Relaxed structures from a DFT study of interstitial H near the interface of amorphous Hf0.5Zr0.5O2 on amorphous SiO2

They can include metastable forms and reference structures, such as a clean host or a free molecule. Learned potentials proposed many of the starting structures, and made any amorphous part.

A periodic cell (HHf40O300Si70Zr40, charge +2, net moment 1 μB), relaxed in HSE06:
451
Lattice="11 11 0 -11 11 0 0 0 24.4819" pbc="T T T"
Hf -2.972 7.364 0.147
O -3.966 14.702 0.08
O 7.046 14.718 0.102
Hf -2.996 18.372 0.144
Zr -7.663 10.794 0.241
Si -2.996 13.401 0.202
Si 7.986 13.392 0.206
Zr 3.267 10.758 0.268
O 0.762 8.671 0.467
O 1.208 3.292 0.581
O 1.169 14.304 0.564
O 0.797 19.812 0.627
Hf -6.669 7.625 0.913
Hf 4.296 7.595 0.917
O 7.002 12.28 0.935
O -3.942 12.286 0.973
O -1.712 2.796 1.126
O -1.698 13.839 1.111
Zr -0.394 4.638 1.169
O -4.751 8.021 1.239
O 6.203 8.015 1.199
Zr -0.393 15.679 1.167
Hf -0.22 10.263 1.26
O 1.558 11.247 1.326
O -9.317 11.297 1.333
O -1.954 8.738 1.405
Zr 7.237 10.101 1.445
O -2.005 19.756 1.401
Hf -0.171 21.49 1.448
O -2.299 5.866 1.529
Zr -3.714 10.109 1.499
O -2.313 16.91 1.554
O -7.522 9.309 1.915
O 3.412 9.281 1.922
O -6.975 11.926 1.903
O 3.948 11.89 1.912
O -1.907 11.162 1.998
O 8.964 11.148 2.074
Zr -8.732 13.138 2.085
Zr 2.198 13.13 2.08
O 0.636 5.863 2.344
O 0.638 16.938 2.313
O 3.42 6.703 2.511
O 4.2 14.394 2.506
O 3.416 17.741 2.487
O -6.814 14.396 2.57
Hf -5.315 12.971 2.745
Hf 5.636 12.967 2.698
O 0.116 1.354 2.941
O 5.818 10.809 2.946
O 0.223 9.059 2.965
O -5.121 10.829 2.962
O 0.225 12.626 3.027
O -3.602 14.044 3.028
O 7.354 14.006 3.009
O 0.165 20.169 3.037
Hf -1.733 12.919 3.107
Hf -1.787 1.898 3.154
Hf -3.127 4.977 3.203
Hf -3.093 16.009 3.245
O -1.219 4.116 3.268
Hf 1.647 7.598 3.308
O -3.431 9.147 3.321
O 7.461 9.079 3.274
O -1.175 15.177 3.253
Hf 1.639 18.694 3.264
O 1.484 3.437 3.448
Zr -1.651 8.258 3.437
O 1.671 14.599 3.428
Zr -1.688 19.297 3.392
Zr -7.255 10.489 3.534
Zr 3.68 10.477 3.547
O -5.055 5.497 3.643
Zr 3.947 16.085 3.646
Zr 4.025 5.092 3.715
O -5.014 16.541 3.676
O -8.454 12.036 3.949
O 2.539 12.043 3.961
O -2.67 6.635 4.348
Zr 0.358 4.964 4.394
O -2.771 11.608 4.385
Zr 0.392 16.05 4.352
O -2.653 17.691 4.392
O -0.086 18.166 4.442
O -0.071 7.083 4.485
O -8.251 8.802 4.516
O 8.107 11.588 4.478
O 2.748 8.754 4.558
O 2.191 17.053 4.637
O 2.195 5.96 4.653
O -5.643 12.705 4.675
O 5.321 12.723 4.651
Zr 6.673 10.093 4.771
Zr -4.288 10.118 4.881
Hf 1.13 1.971 5.032
Hf 1.114 13.044 5
O -1.017 2.293 5.223
O -6.286 10.181 5.246
O -1.005 13.37 5.22
O -1.702 9.05 5.348
O 4.69 10.194 5.263
O -1.822 20.144 5.328
O -7.091 14.905 5.382
O 3.89 14.948 5.358
O -3.405 4.396 5.48
O -4.829 8.191 5.494
O -3.371 15.453 5.474
O 4.486 6.328 5.624
O 6.164 8.21 5.557
O 4.481 17.331 5.633
Zr -4.469 6.24 5.688
O -10.706 11.152 5.739
O 0.319 11.217 5.705
O 1.27 14.927 5.846
Zr -4.453 17.241 5.752
O 1.284 3.863 5.87
O -0.862 5.255 6.087
Zr 9.26 11.286 6.111
Zr -1.769 11.406 6.116
O -0.822 16.343 6.062
Hf -6.856 8.396 6.188
Hf 4.123 8.383 6.195
Zr -1.168 7.287 6.292
Hf 4.438 13.304 6.324
Zr -1.176 18.331 6.254
Hf -6.53 13.204 6.399
Zr -1.998 3.595 6.619
Hf 2.776 5.155 6.633
O 2.473 12.688 6.624
Zr -1.94 14.66 6.599
Hf 2.749 16.213 6.627
O -3.654 10.678 6.729
O -8.559 12.635 6.656
O 7.161 10.519 6.898
O -2.963 6.752 7.106
O -2.936 17.809 7.137
O 0.49 8.048 7.176
Zr 0.879 10.099 7.225
O 8.291 12.744 7.15
O -2.594 12.865 7.222
O 0.461 19.058 7.19
H 6.883 9.678 7.305
Zr 0.889 21.086 7.3
O -8.179 9.732 7.392
O 2.82 9.675 7.414
O 3.138 18.05 7.501
O 3.221 7.004 7.555
O -6.086 11.563 7.591
O 4.828 11.56 7.617
O -5.064 13.886 7.651
O 5.875 13.861 7.69
O 9.805 10.334 7.817
O -1.107 10.377 7.801
O 3.454 3.688 7.987
O -5.901 8.734 7.955
O 5.129 8.79 7.981
O 3.443 14.742 7.972
O 0.025 3.016 8.101
O 1.263 5.509 8.052
O 0.083 14.026 8.085
O 1.259 16.522 8.084
O -5.186 5.761 8.2
O -5.144 16.767 8.151
Zr -4.205 11.982 8.292
O -2.228 4.208 8.549
Zr 6.796 12.119 8.467
Zr 1.865 13.258 8.531
O -2.141 15.275 8.516
Zr 1.864 2.248 8.568
O 1.053 11.419 8.748
Hf 1.665 7.398 8.838
O -10.075 11.445 8.763
Hf 1.676 18.414 8.87
Hf -3.207 6.04 9.011
Hf -6.938 10.336 9.02
Hf -3.177 17.03 9.031
Hf 4.003 10.235 9.088
Zr -0.158 4.616 9.282
O -1.201 6.482 9.298
Hf -5.859 14.987 9.318
Hf 5.101 15.06 9.333
Zr -0.145 15.629 9.309
Hf 4.925 7.32 9.384
Hf -6.079 7.374 9.414
O 3.564 12.272 9.44
O -1.19 17.491 9.362
O -7.641 12.266 9.573
O 3.188 8.444 9.735
O -7.805 8.493 9.713
O 0.44 8.911 9.66
O -4.9 10.442 9.659
O 6.096 10.484 9.684
O -2.543 12.111 9.72
O 8.455 12.228 9.727
O 0.434 19.94 9.655
Zr -0.843 10.776 9.798
Zr 10.133 10.808 9.816
O -4.048 7.613 9.857
O 6.942 7.604 9.861
O 3.858 5.752 10.018
O 3.82 16.779 10.018
O -5.011 13.199 10.122
O 6.031 13.253 10.148
O -4.08 15.604 10.24
O -4.115 4.665 10.297
O 1.417 3.541 10.353
O 1.433 14.532 10.356
O 1.11 6.256 10.534
O 1.109 17.266 10.57
Hf -2.984 3.002 10.725
O -1.908 9.271 10.733
O 9.068 9.279 10.723
Hf -3.01 13.873 10.677
O -1.118 3.736 10.987
Zr -0.571 7.647 10.986
O -1.139 14.664 10.954
Zr -0.575 18.674 11.002
Zr -3.92 9.364 11.079
Zr 7.066 9.353 11.103
O -0.082 11.91 11.147
O -6.992 14.614 11.083
O 4.007 14.618 11.085
O -0.165 0.929 11.198
O 5.113 8.33 11.325
O -7.089 10.567 11.334
O 3.853 10.566 11.322
O -5.872 8.315 11.357
Hf 2.624 5.056 11.525
Hf -6.796 12.648 11.479
Hf 4.242 12.654 11.468
Hf 2.61 16.069 11.544
Hf 0.315 2.636 11.986
O -2.032 6.633 11.979
Hf 0.312 13.618 11.962
O -2.023 17.643 11.997
O -3.637 10.89 12.248
O 7.399 10.91 12.225
Si -6.804 9.289 12.281
Si 4.177 9.282 12.269
O -8.618 12.877 12.429
O 2.42 12.868 12.406
O -3.134 13.42 12.538
O 7.877 13.458 12.565
O 0.388 7.834 12.66
O 0.38 18.862 12.676
O -5.554 12.55 12.981
O 5.47 12.542 12.959
O 1.038 4.352 13.068
O 3.503 5.882 13.086
O -3.724 8.199 13.078
O 7.278 8.202 13.076
O -8.056 8.693 13.103
O 2.95 8.672 13.109
Si -3.993 12.179 13.149
Si 7.041 12.188 13.14
O 1.027 15.341 13.061
O 3.497 16.897 13.096
Si -2.595 7.044 13.414
O 5.247 9.73 13.434
Si -2.591 18.047 13.431
O -5.762 9.726 13.475
O 0.33 1.909 13.848
O 0.353 12.886 13.823
Si -9.148 12.417 13.933
Si 1.879 12.411 13.909
O -9.039 10.845 14.07
O 2.01 10.841 14.053
Si 0.081 7.593 14.219
Si -4.822 8.662 14.24
Si 6.167 8.662 14.229
Si 0.079 18.597 14.233
O -3.277 5.854 14.253
O -3.279 16.86 14.267
O -1.341 4.173 14.363
O -1.521 7.786 14.378
O -1.35 15.165 14.389
O -1.524 18.795 14.397
Si 0.254 4.565 14.529
Si 4.333 6.028 14.458
O -5.634 7.308 14.506
O 5.356 7.308 14.471
Si -8.679 9.349 14.465
Si 2.328 9.342 14.468
Si 0.248 15.557 14.526
Si 4.33 17.043 14.47
O -3.566 11.9 14.676
O 7.453 11.889 14.667
O -5.921 15.605 14.697
O 5.074 15.616 14.692
O 0.456 6.142 14.771
O 0.445 17.134 14.76
O 0.983 8.658 15.014
O -8.207 13.147 14.994
O 2.811 13.144 14.977
O 0.993 19.644 15.034
Si -2.589 4.762 15.242
Si -2.595 15.768 15.262
O -3.946 9.376 15.393
O 7.033 9.375 15.386
O -7.595 9.328 15.655
O 3.405 9.313 15.667
O -3.776 3.812 15.834
O 3.497 6.295 15.834
O -3.777 14.808 15.848
O 3.476 17.295 15.839
O 0.704 3.87 15.91
Si -3.331 10.841 15.851
Si 7.639 10.84 15.86
O 0.714 14.863 15.903
Si -5.396 14.901 16.066
Si 5.609 14.918 16.059
O -1.782 10.908 16.345
O 9.167 10.893 16.413
O -6.068 13.453 16.372
O 4.949 13.465 16.357
O -1.874 5.452 16.51
Si -7.617 13 16.491
Si 3.406 13.001 16.472
O -1.895 16.487 16.525
O 0.312 12.431 16.949
O 0.269 1.443 16.959
O -7.925 11.517 17.018
O 3.125 11.516 17.007
Si -7.639 9.949 17.147
O 6.751 11.27 17.126
Si 0.875 2.947 17.221
Si 3.35 9.941 17.158
O -4.15 11.266 17.164
Si 0.902 13.94 17.213
Si 4.236 6.213 17.284
O -5.927 15.816 17.311
O 5.073 15.832 17.303
Si 4.188 17.203 17.301
O 2.478 2.92 17.47
O 5.382 7.333 17.51
O 2.504 13.921 17.453
O -5.722 7.363 17.585
Si -0.986 11.655 17.553
Si 9.985 11.668 17.591
O -6.229 9.861 17.84
O 4.733 9.798 17.903
Si -2.093 5.723 18.078
O -8.625 9.072 18.073
O 2.327 9.091 18.073
Si -2.048 16.731 18.106
O -3.419 6.547 18.29
Si -4.822 10.379 18.31
Si 6.143 10.379 18.306
O 3.138 6.52 18.428
O -1.834 12.803 18.35
O 9.121 12.82 18.362
O 3.068 17.47 18.439
O -3.34 17.577 18.415
O 0.139 3.477 18.571
O -0.847 6.565 18.631
O 7.022 9.063 18.645
O 0.175 14.461 18.57
O -0.771 17.545 18.643
Si -4.575 7.526 18.711
Si 6.456 7.546 18.699
O -3.993 9.036 18.673
O -0.622 10.567 18.698
O 10.384 10.623 18.764
O -2.306 4.347 18.881
O -2.264 15.334 18.871
Si 2.583 7.884 19.136
Si 2.603 18.872 19.146
Si -1.329 3.115 19.178
Si -1.295 14.098 19.172
O -5.002 11.282 19.613
O 5.979 11.296 19.601
O 1.208 7.538 19.834
O 1.23 18.617 19.89
Si -0.338 7.219 20.003
Si -0.311 18.247 20.013
O -5.079 7.122 20.201
O 5.866 7.169 20.161
Si -1.091 10.206 20.207
O -7.338 8.358 20.29
O 3.591 8.386 20.317
Si 9.885 10.221 20.255
O -1.098 8.604 20.364
O -1.116 19.613 20.352
O -2.562 10.766 20.549
O 8.4 10.765 20.568
O -1.344 2.883 20.797
Si -3.966 11.507 20.806
Si 7.002 11.521 20.806
O -1.322 13.871 20.792
O -3.785 13.089 20.953
O 7.193 13.102 20.95
O -0.554 6.162 21.221
Si -6.274 7.548 21.204
Si 4.688 7.572 21.187
O -0.063 10.916 21.247
O -0.513 17.203 21.243
O 10.863 10.905 21.358
Si -2.649 2.868 21.761
O 3.937 6.284 21.811
Si -2.627 13.861 21.758
O 3.943 17.274 21.822
O -3.2 4.335 22.137
O -4.655 10.945 22.143
O 6.292 10.973 22.139
O -3.187 15.327 22.125
O -5.615 8.488 22.378
O 5.36 8.505 22.354
O 0.999 1.896 22.729
O 1.043 7.495 22.676
Si 0.44 11.337 22.709
O 1.008 12.872 22.713
Si -0.338 6.584 22.769
Si -10.588 11.369 22.793
O -5.801 15.229 22.785
O 5.196 15.227 22.819
Si -0.36 17.64 22.792
O 0.999 18.571 22.797
O 2.594 4.131 22.9
O 2.597 15.12 22.918
Si 3.88 5.154 22.981
O 1.732 10.28 23.046
Si 3.876 16.154 23.003
Si -4.864 9.715 23.127
Si 6.083 9.736 23.114
O -9.288 10.323 23.11
O -2.432 13.078 23.186
O 8.545 13.078 23.185
Si -4.316 4.637 23.278
O -1.568 7.452 23.286
Si -4.313 15.628 23.257
O -1.614 18.492 23.267
Si 1.973 2.831 23.64
Si 1.596 8.668 23.597
Si 1.951 13.823 23.643
O -4.227 6.169 23.687
O -4.225 17.157 23.675
Si 1.567 19.737 23.719
O -0.216 5.359 23.841
O -0.253 16.403 23.847
O -3.496 9.328 23.908
O 7.456 9.347 23.892
O -0.558 11.016 23.908
O 3.169 8.616 23.986
O -7.835 8.652 24.009
O 10.459 11.115 24.046
O -7.899 12.839 24.26
O 3.045 12.818 24.304
O 3.925 5.927 24.395
O -5.718 10.266 24.413
O 5.226 10.28 24.403
O 3.925 16.947 24.404

A periodic cell (HHf40O300Si70Zr40, charge +1), relaxed in HSE06:
451
Lattice="11 11 0 -11 11 0 0 0 24.4819" pbc="T T T"
O -3.963 14.705 0.089
O 7.039 14.701 0.076
Hf -2.982 18.361 0.123
Hf -2.991 7.375 0.163
Zr 3.355 10.789 0.225
Si -3.023 13.377 0.196
Si 8.012 13.403 0.2
Zr -7.749 10.76 0.274
O 0.742 19.668 0.441
O 1.175 3.305 0.58
O 0.813 8.785 0.618
O 1.198 14.285 0.557
Hf -6.702 7.605 0.916
Hf 4.327 7.595 0.932
O -3.997 12.266 0.938
O 7.067 12.285 0.962
O -1.688 2.834 1.109
O -1.712 13.804 1.089
Zr -0.399 15.648 1.148
Zr -0.403 4.678 1.171
O -4.792 8.005 1.238
O 6.245 8.019 1.216
Hf -0.228 21.261 1.237
O -9.468 11.261 1.319
O 1.71 11.263 1.34
O -2.003 8.731 1.434
Hf -0.15 10.464 1.439
O -1.971 19.742 1.391
O -2.307 5.875 1.54
Zr -3.742 10.099 1.508
Zr 7.289 10.12 1.48
O -2.305 16.854 1.466
O -7.63 9.261 1.919
O 3.525 9.312 1.895
O -7.064 11.868 1.915
O 4.032 11.944 1.881
O -1.995 11.158 2.016
O 9.105 11.17 2.012
Zr -8.786 13.136 2.105
Zr 2.253 13.138 2.067
O 0.635 5.932 2.327
O 0.627 16.883 2.321
O 3.4 6.72 2.499
O -6.802 14.342 2.502
O 3.425 17.704 2.502
O 4.194 14.407 2.565
Hf -5.348 12.929 2.728
Hf 5.686 12.992 2.738
O 5.874 10.851 2.943
O 0.155 12.382 2.892
O 0.212 20.074 2.942
O 0.189 9.146 3.033
O -5.186 10.801 2.953
O -3.639 13.998 2.978
O 7.413 14.035 3.023
O 0.248 1.675 3.058
Hf -1.715 1.928 3.127
Hf -1.761 12.907 3.118
Hf -3.153 15.969 3.138
O -1.225 15.146 3.221
O -1.163 4.17 3.262
Hf -3.089 5.004 3.253
Hf 1.609 7.644 3.253
O 7.554 9.172 3.306
Hf 1.65 18.62 3.289
O 1.746 3.637 3.447
Zr -1.682 8.298 3.441
O -3.481 9.152 3.352
O 1.493 14.465 3.425
Zr -1.659 19.28 3.427
Zr -7.32 10.458 3.548
Zr 3.742 10.513 3.495
O -5.084 16.474 3.586
Zr 3.897 5.01 3.658
O -5.011 5.529 3.672
Zr 4.022 16.104 3.716
O 2.564 12.064 3.935
O -8.453 12.038 3.979
O -2.715 17.653 4.27
Zr 0.394 5.032 4.395
O -2.651 6.681 4.384
O -2.812 11.616 4.4
O 8.221 11.617 4.4
Zr 0.348 15.989 4.363
O -0.073 7.136 4.47
O -8.276 8.758 4.548
O 2.75 8.79 4.493
O -0.09 18.112 4.468
O 2.184 16.978 4.635
O 2.188 6.045 4.671
O -5.631 12.69 4.682
O 5.372 12.71 4.673
Zr -4.335 10.14 4.893
Zr 6.696 10.156 4.852
Hf 1.135 2.029 5.043
Hf 1.136 13.008 5.01
O -0.997 2.375 5.248
O 4.691 10.192 5.217
O -0.991 13.365 5.172
O -6.333 10.174 5.252
O -1.731 20.064 5.34
O -1.713 9.097 5.362
O -7.083 14.914 5.385
O 3.87 14.897 5.366
O -3.416 15.423 5.4
O -3.357 4.447 5.471
O -4.848 8.197 5.519
O 6.131 8.213 5.459
O 4.477 6.324 5.583
Zr -4.469 17.248 5.595
O 4.489 17.301 5.634
Zr -4.446 6.258 5.746
O -10.704 11.212 5.715
O 0.311 11.192 5.656
O 1.297 3.916 5.872
O 1.26 14.893 5.86
O -0.813 5.332 6.097
Hf 4.081 8.373 6.065
Zr -1.767 11.355 6.104
Zr 9.217 11.384 6.135
O -0.862 16.303 6.051
Hf -6.871 8.382 6.205
Zr -1.147 7.344 6.304
Zr -1.166 18.313 6.295
Hf -6.516 13.213 6.399
Hf 4.458 13.227 6.382
Zr -1.943 3.665 6.624
Hf 2.804 5.186 6.646
O 2.438 12.643 6.645
Zr -2.011 14.644 6.554
Hf 2.746 16.171 6.627
O -3.665 10.656 6.743
O -8.538 12.665 6.671
O 7.291 10.64 6.753
O -2.929 6.783 7.135
O -2.996 17.764 7.068
O 0.537 8.081 7.185
Zr 0.946 10.132 7.183
O -2.584 12.833 7.199
O 8.37 12.855 7.207
O 0.472 19.06 7.192
Zr 0.874 21.107 7.245
O 2.889 9.689 7.349
O -8.189 9.722 7.399
O 3.143 18.027 7.496
O 3.275 7.048 7.557
O -6.089 11.568 7.592
O 4.895 11.587 7.592
O 5.919 13.914 7.643
H 6.128 9.096 7.708
O -5.048 13.889 7.662
O -1.072 10.35 7.784
O 9.843 10.344 7.801
O 5.23 8.774 7.87
O 3.464 3.716 8.004
O -5.907 8.74 7.964
O 3.439 14.7 7.983
O 0.068 3.063 8.105
O 1.302 5.554 8.068
O 0.055 14.005 8.126
O 1.245 16.521 8.065
O -5.155 5.779 8.184
O -5.21 16.757 8.236
Zr -4.2 11.973 8.289
Zr 6.775 12.044 8.307
O -2.177 15.28 8.465
Zr 1.874 2.25 8.576
O -2.176 4.253 8.559
Zr 1.859 13.267 8.569
O -10.053 11.448 8.735
O 1.064 11.389 8.723
Hf 1.704 7.435 8.85
Hf 1.68 18.424 8.859
Hf -3.188 6.043 9.037
Hf -6.951 10.342 9.02
Hf 4.014 10.434 9.037
Hf -3.221 17.021 8.986
Zr -0.133 4.645 9.306
O -1.179 6.511 9.314
Hf -5.862 14.997 9.33
Hf 5.127 15.029 9.315
Zr -0.174 15.637 9.275
O -1.229 17.509 9.308
Hf 4.896 7.34 9.442
Hf -6.077 7.377 9.42
O 6.064 10.429 9.628
O -7.627 12.282 9.588
O 3.385 12.317 9.612
O -7.804 8.498 9.716
O 3.259 8.555 9.653
O 0.473 8.912 9.704
O -4.905 10.444 9.658
O -2.547 12.1 9.71
O 8.439 12.141 9.707
O 0.428 19.933 9.662
O 6.923 7.625 9.823
Zr -0.813 10.772 9.772
Zr 10.133 10.803 9.793
O -4.047 7.613 9.875
O 3.812 16.791 9.997
O 3.817 5.814 10.076
O -5.016 13.202 10.139
O 5.995 13.222 10.109
O -4.066 15.599 10.248
O -4.102 4.63 10.267
O 1.42 3.561 10.389
O 1.419 14.578 10.364
O 1.122 6.273 10.543
O 1.088 17.282 10.546
O -1.891 9.283 10.733
O 9.06 9.284 10.721
Hf -3.018 13.862 10.677
Hf 8.008 13.923 10.657
O -1.163 14.691 10.935
O -1.131 3.711 10.969
Zr -0.561 7.651 10.996
Zr -0.587 18.67 10.977
Zr -3.909 9.373 11.066
Zr 7.06 9.365 11.077
O -0.067 11.956 11.095
O -6.99 14.644 11.102
O 4.019 14.657 11.098
O -0.136 0.938 11.167
O 3.932 10.6 11.348
O -5.872 8.33 11.361
O 5.114 8.312 11.379
O -7.092 10.582 11.35
Hf -6.793 12.666 11.489
Hf 4.209 12.697 11.517
Hf 2.61 16.085 11.524
Hf 2.603 5.068 11.562
O -2.048 6.621 11.947
Hf 0.289 13.657 11.946
Hf 0.298 2.636 11.988
O -2.043 17.657 11.985
O 7.328 10.904 12.224
Si -6.803 9.3 12.289
Si 4.193 9.311 12.29
O -3.648 10.885 12.257
O -8.612 12.901 12.449
O 2.387 12.9 12.442
O -3.123 13.41 12.542
O 7.901 13.426 12.517
O 0.397 7.741 12.684
O 0.368 18.871 12.657
O -5.55 12.559 12.995
O 5.472 12.597 13.004
O 1.024 15.366 13.046
O 0.996 4.355 13.109
O 3.477 5.92 13.118
O -3.724 8.192 13.058
O 7.261 8.217 13.08
O -8.052 8.694 13.114
O 2.916 8.724 13.078
Si 7.03 12.202 13.138
O 3.485 16.891 13.107
Si -3.992 12.177 13.157
Si -2.614 7.014 13.384
Si -2.601 18.068 13.419
O -5.767 9.726 13.493
O 5.224 9.742 13.494
O 0.293 12.932 13.814
O 0.329 1.906 13.859
Si -9.147 12.42 13.941
Si 1.809 12.426 13.918
O 1.872 10.849 14.035
O -9.029 10.847 14.071
O -3.305 5.816 14.207
Si 0.062 7.546 14.241
Si -4.818 8.648 14.224
Si 0.072 18.61 14.213
Si 6.172 8.681 14.251
O -1.355 15.188 14.335
O -3.284 16.884 14.266
O -1.542 7.741 14.362
Si 2.263 9.364 14.434
O -1.53 18.81 14.385
O -1.363 4.162 14.485
Si 4.318 6.065 14.482
O -5.623 7.288 14.473
O 5.354 7.333 14.532
Si -8.681 9.352 14.471
Si 0.241 15.575 14.502
Si 4.331 17.03 14.47
Si 0.238 4.545 14.585
O -3.558 11.892 14.683
O 7.479 11.899 14.657
O -5.925 15.643 14.693
O 5.044 15.589 14.715
O 0.44 17.151 14.749
O 0.432 6.118 14.855
O 0.948 8.642 15.009
O -8.199 13.118 15.021
O 2.751 13.113 15.008
O 0.982 19.653 15.024
Si -2.588 15.776 15.23
Si -2.643 4.79 15.281
O -3.942 9.354 15.382
O 7.069 9.392 15.392
O 3.349 9.36 15.619
O -7.617 9.327 15.683
Si 7.726 10.845 15.834
O -3.771 14.828 15.825
O 3.461 6.3 15.852
Si -3.377 10.828 15.861
O 7.192 14.805 15.863
O 0.691 14.879 15.886
O 3.529 17.322 15.865
O 0.722 3.844 15.956
Si -5.383 14.938 16.051
Si 5.572 14.875 16.078
O 9.285 10.9 16.302
O -6.022 13.479 16.342
O -1.853 10.889 16.425
O 4.901 13.421 16.372
O -2.037 5.609 16.535
Si -7.552 12.996 16.493
Si 3.344 12.986 16.503
O -1.855 16.437 16.504
O 0.238 12.461 16.941
O 0.383 1.393 16.972
Si 3.364 9.954 17.118
O -4.288 11.24 17.121
O -7.762 11.518 17.072
O 3.022 11.515 17.061
Si 0.95 2.911 17.249
Si -7.63 9.932 17.179
O 6.96 11.272 17.179
Si 0.847 13.964 17.203
Si 4.162 6.191 17.316
O -5.924 15.841 17.302
O 5.035 15.765 17.336
Si 4.296 17.217 17.298
O 2.552 2.914 17.482
O -5.458 7.235 17.482
Si 10.064 11.622 17.538
O 2.447 13.93 17.466
O 5.213 7.378 17.633
Si -1.034 11.678 17.587
O 4.833 9.905 17.679
O -6.245 9.674 17.909
Si -2.031 5.735 18.136
O -8.682 9.135 18.109
O 2.437 9.051 18.074
Si -2.123 16.724 18.061
O -3.47 17.532 18.207
Si -4.855 10.327 18.304
Si 6.207 10.38 18.272
O 9.219 12.766 18.342
O -1.906 12.828 18.351
O 3.034 6.426 18.455
O 0.103 14.497 18.548
O 3.236 17.601 18.451
O 0.234 3.407 18.619
O -0.702 6.502 18.628
O -3.926 9.045 18.634
O -0.905 17.593 18.627
O -3.255 6.562 18.689
Si -4.493 7.53 18.744
Si 6.405 7.512 18.713
O 6.988 9.021 18.678
O 10.395 10.519 18.678
O -2.213 4.285 18.799
O -0.615 10.642 18.761
O -2.337 15.358 18.883
Si -1.257 3.062 19.169
Si 2.623 7.852 19.152
Si -1.358 14.123 19.167
Si 2.588 18.919 19.159
O -5.034 11.232 19.607
O 5.987 11.274 19.578
O 1.202 18.488 19.781
O 1.245 7.645 19.904
Si -0.292 7.238 20.002
Si -0.346 18.213 19.993
O 5.953 7.087 20.214
O -5.197 7.228 20.165
Si -1.113 10.21 20.244
Si 9.916 10.203 20.195
O 3.702 8.334 20.276
O -1.117 8.6 20.31
O -7.473 8.431 20.392
O -1.076 19.606 20.387
O 8.436 10.76 20.504
O -2.597 10.749 20.569
O -1.327 2.866 20.789
Si -4.006 11.487 20.806
Si 7.031 11.499 20.769
O -1.364 13.874 20.782
O -3.823 13.073 20.928
O 7.214 13.079 20.93
O -0.508 6.207 21.241
Si 4.751 7.525 21.209
Si -6.351 7.602 21.22
O 10.928 10.943 21.228
O -0.557 17.15 21.204
O -0.126 10.875 21.35
Si -2.638 2.856 21.748
Si -2.672 13.844 21.747
O 3.949 6.265 21.827
O 3.918 17.289 21.817
O -3.201 4.322 22.112
O 6.348 10.931 22.105
O -3.221 15.312 22.118
O -4.702 10.953 22.151
O -5.648 8.498 22.394
O 5.401 8.48 22.371
O 1.032 18.509 22.643
O 0.994 1.878 22.723
Si -10.572 11.344 22.7
O 1.009 12.881 22.702
Si -0.34 17.586 22.75
Si -0.356 6.637 22.794
O 1.01 7.56 22.79
Si 0.432 11.35 22.779
O -5.815 15.209 22.812
O 5.197 15.239 22.787
O 2.586 4.114 22.916
O 2.595 15.127 22.891
Si 3.871 5.139 23.005
O -9.283 10.286 23.033
Si 3.874 16.158 22.986
Si -4.919 9.732 23.147
Si 6.145 9.717 23.109
O 1.736 10.306 23.098
O -2.479 13.053 23.169
O 8.563 13.079 23.177
Si -4.312 4.634 23.258
O -1.607 7.491 23.279
Si -4.325 15.622 23.267
O -1.577 18.448 23.261
Si 1.969 13.824 23.623
Si 1.587 19.672 23.578
Si 1.945 2.82 23.656
O -4.216 6.16 23.68
Si 1.588 8.719 23.713
O -4.234 17.157 23.664
O -0.247 5.397 23.846
O -0.202 16.365 23.817
O -3.549 9.343 23.926
O 7.513 9.336 23.891
O 10.417 11.012 23.885
O -7.845 8.616 23.977
O 3.185 8.63 24.008
O -0.511 11.097 24.035
O 3.093 12.831 24.244
O -7.955 12.812 24.298
O 3.922 5.924 24.409
O -5.797 10.269 24.417
O 5.3 10.295 24.386
O 3.922 16.931 24.398
